Relaxed structures from a DFT study of N on O's site in amorphous In-Ga-Zn oxide (In:Ga:Zn = 4:1:1)

They can include metastable forms and reference structures, such as a clean host or a free molecule. Learned potentials proposed many of the starting structures, and made any amorphous part.

A periodic cell (Ga12In48NO101Zn12, charge -1), relaxed in HSE06:
174
Lattice="13.1748 0 0 0 13.1748 0 0 0 13.1748" pbc="T T T"
In 8.911 4.796 0.154
O 1.871 10.666 0.15
Ga 1.266 6.722 0.428
O 10.295 3.139 0.493
Ga 11.311 10.141 0.476
In 4.655 4.775 0.568
O 12.568 8.735 0.573
O 9.559 9.871 0.706
In 5.56 12.452 0.695
Zn 9.772 1.222 0.936
O 1.901 1.843 0.857
O 2.455 5.341 0.877
O 9.955 6.677 0.975
Zn 0.63 11.907 1.127
Ga 6.69 2.273 1.205
O 3.838 8.475 1.4
O 7.451 8.209 1.575
Ga 3.005 10.11 1.561
O 12.198 10.924 1.896
O 7.356 11.912 1.87
O 5.536 3.481 2.006
O 4.395 11.209 2.036
In 11.526 2.955 2.1
O 1.207 7.49 2.077
O 8.322 1.961 2.21
O 8.16 4.973 2.187
O 5.714 0.825 2.334
O 11.247 0.928 2.253
O 4.818 6.111 2.267
Ga 0.166 9.053 2.327
In 8.418 10.251 2.432
In 5.582 8.13 2.56
In 8.839 6.91 2.743
In 1.277 1.934 2.831
O 0.063 3.723 2.762
O 1.578 10.268 2.758
O 0.714 13.07 2.793
In 2.89 6.737 3.006
In 7.912 0.213 3.231
In 6.275 4.904 3.301
In 11.653 12.38 3.321
Zn 8.902 3.586 3.412
O 3.156 2.464 3.499
O 6.463 9.754 3.599
O 9.585 11.995 3.637
Ga 4.57 1.306 3.69
O 9.261 8.776 3.695
O 12.599 8.562 3.927
In 5.319 11.435 3.955
O 10.679 3.23 4.112
O 6.788 6.911 4.102
O 4.078 7.962 4.345
In 1.693 11.943 4.252
O 3.774 12.829 4.321
O 9.857 6.055 4.358
O 1.992 5.647 4.502
In 12.565 4.042 4.826
O 7.629 4.111 4.776
O 6.782 12.643 4.779
O 0.78 2.452 4.905
In 2.873 3.82 5.004
O 4.783 4.752 4.959
In 11.171 7.441 4.971
O 12.707 11.521 5.001
In 7.6 8.705 5.057
O 5.361 1.989 5.185
O 8.739 1.069 5.456
O 2.173 10.344 5.521
Zn 9.088 12.158 5.549
In 0.231 9.534 5.62
In 5.208 6.629 5.73
Zn 6.112 3.683 5.943
Zn 8.585 5.628 5.862
O 12.394 5.825 5.861
O 1.746 0.047 5.957
O 8.123 10.493 6.011
In 9.937 2.535 6.243
In 3.705 9.139 6.18
O 4.846 11 6.163
In 6.755 0.923 6.34
Ga 0.657 1.426 6.407
O 11.428 8.892 6.404
O 8.756 7.664 6.522
O 5.921 8.541 6.532
In 1.459 6.166 6.58
O 12.153 0.701 6.712
O 1.846 4.124 6.734
In 3.573 12.617 6.668
O 11.857 3.228 6.757
O 0.802 8.032 6.928
O 6.702 5.722 7.008
O 3.585 7.045 7.04
O 10.213 11.692 7.128
O 9.364 4.341 7.235
In 12.249 11.918 7.19
In 9.613 9.575 7.285
In 6.543 10.776 7.449
O 6.583 2.765 7.599
O 5.011 0.539 7.667
O 0.275 10.416 7.849
In 11.677 4.985 7.872
O 7.432 12.746 7.853
In 7.213 7.634 8.042
O 9.837 1.386 8.255
O 0.951 1.732 8.264
O 3.262 9.334 8.328
In 12.407 8.335 8.374
O 2.566 12.148 8.428
Zn 4.786 2.344 8.465
In 7.584 4.377 8.529
O 0.532 5.664 8.549
O 7.861 9.572 8.575
Zn 9.245 12.561 8.583
In 11.92 1.669 8.659
In 1.399 3.728 8.83
O 11.065 6.672 8.808
Ga 3.881 7.664 8.829
Ga 1.9 10.448 8.796
O 3.444 3.512 8.905
O 10.809 9.527 8.964
Ga 6.123 0.018 9.283
O 8.046 6.285 9.405
O 5.715 11.395 9.353
O 12.188 3.552 9.511
O 5.627 7.809 9.518
O 12.45 12.941 9.517
In 1.356 0.005 9.689
Ga 9.173 1.825 9.919
O 3.095 6.513 9.944
O 5.949 4.488 10.121
O 0.317 8.357 10.144
O 5.226 1.401 10.226
O 8.373 3.39 10.229
O 7.726 0.727 10.331
In 9.803 6.471 10.438
O 9.565 11.898 10.418
In 3.85 4.63 10.585
In 1.055 6.477 10.58
O 1.62 10.99 10.575
In 9.868 9.835 10.701
In 6.152 10.003 10.828
O 10.746 1.586 10.876
O 1.622 4.463 10.887
In 6.433 6.38 10.923
O 1.876 1.241 11.193
In 6.56 2.672 11.3
O 7.954 9.105 11.295
In 11.36 12.698 11.431
In 11.559 3.432 11.563
O 4.319 9.623 11.64
O 10.415 8.019 11.684
O 10.458 5.092 11.789
Zn 3.23 11.225 11.841
Zn 3.834 1.402 11.863
In 0.602 9.557 11.851
O 11.724 10.586 11.89
In 8.1 12.68 12.025
O 8.045 6.332 12.149
N 3.994 3.35 12.299
O 4.872 6.329 12.298
O 1.915 7.849 12.29
O 6.592 11.414 12.313
O 13.115 6.029 12.541
Zn 3.871 7.995 12.536
O 3.954 12.818 12.585
Ga 0.805 1.198 12.702
O 13.073 2.836 12.76
O 12.996 12.898 12.782
In 1.874 3.709 12.866
O 6.727 1.019 12.978
O 7.174 3.62 13.033
Zn 11.505 6.933 13.012
In 8.631 8.137 13.028
O 9.869 12.937 12.963
